Relaxed structures from a DFT study of the reaction CCO* → C2* + O* on Rh(111) precovered with 7.9 O per nm²

They can include metastable forms and reference structures, such as a clean host or a free molecule. Learned potentials proposed many of the starting structures, and made any amorphous part.

A slab (O8Rh64), relaxed in rev-vdW-DF2 with the first 32 atoms held:
72
Lattice="10.7803 0 0 -5.3901 9.336 0 0 0 22.5" pbc="T T F"
Rh 0 1.556 6
Rh 2.695 1.556 6
Rh 5.39 1.556 6
Rh 8.085 1.556 6
Rh -1.347 3.89 6
Rh 1.347 3.89 6
Rh 4.043 3.89 6
Rh 6.738 3.89 6
Rh -2.695 6.224 6
Rh 0 6.224 6
Rh 2.695 6.224 6
Rh 5.39 6.224 6
Rh -4.043 8.558 6
Rh -1.348 8.558 6
Rh 1.348 8.558 6
Rh 4.043 8.558 6
Rh 1.347 0.778 8.2
Rh 4.043 0.778 8.2
Rh 6.738 0.778 8.2
Rh 9.433 0.778 8.2
Rh 0 3.112 8.2
Rh 2.695 3.112 8.2
Rh 5.39 3.112 8.2
Rh 8.085 3.112 8.2
Rh -1.347 5.446 8.2
Rh 1.347 5.446 8.2
Rh 4.043 5.446 8.2
Rh 6.738 5.446 8.2
Rh -2.695 7.78 8.2
Rh 0 7.78 8.2
Rh 2.695 7.78 8.2
Rh 5.39 7.78 8.2
Rh 5.39 0.002 10.334
Rh -2.689 4.669 10.338
Rh 2.69 4.67 10.34
Rh 5.387 9.334 10.33
Rh 2.7 0.007 10.356
Rh 8.08 0.009 10.357
Rh 1.347 2.329 10.394
Rh 4.047 2.341 10.415
Rh 6.733 2.342 10.421
Rh 9.433 2.329 10.391
Rh 0.003 4.658 10.373
Rh 5.391 4.654 10.391
Rh -4.044 7.006 10.372
Rh -1.352 7.009 10.371
Rh 1.359 7.009 10.369
Rh 4.051 7.006 10.377
Rh 0.001 6.227 12.509
Rh -1.285 3.941 12.595
Rh 1.281 3.937 12.592
Rh -2.664 6.298 12.566
Rh 2.657 6.299 12.572
Rh 5.387 6.329 12.64
Rh -4.048 8.544 12.561
Rh -1.349 8.494 12.581
Rh 1.33 8.501 12.58
Rh 4.029 8.547 12.561
Rh -0.004 1.554 12.67
Rh 5.386 1.569 12.686
Rh 4.036 3.938 12.698
Rh 6.741 3.937 12.693
Rh 2.682 1.558 12.757
Rh 8.082 1.563 12.761
O 3.969 5.589 13.848
O 6.809 5.59 13.845
O 4.071 0.636 13.855
O 6.697 0.64 13.862
O 1.31 0.658 13.866
O 9.458 0.66 13.865
O 2.579 3.24 13.867
O 8.197 3.244 13.869
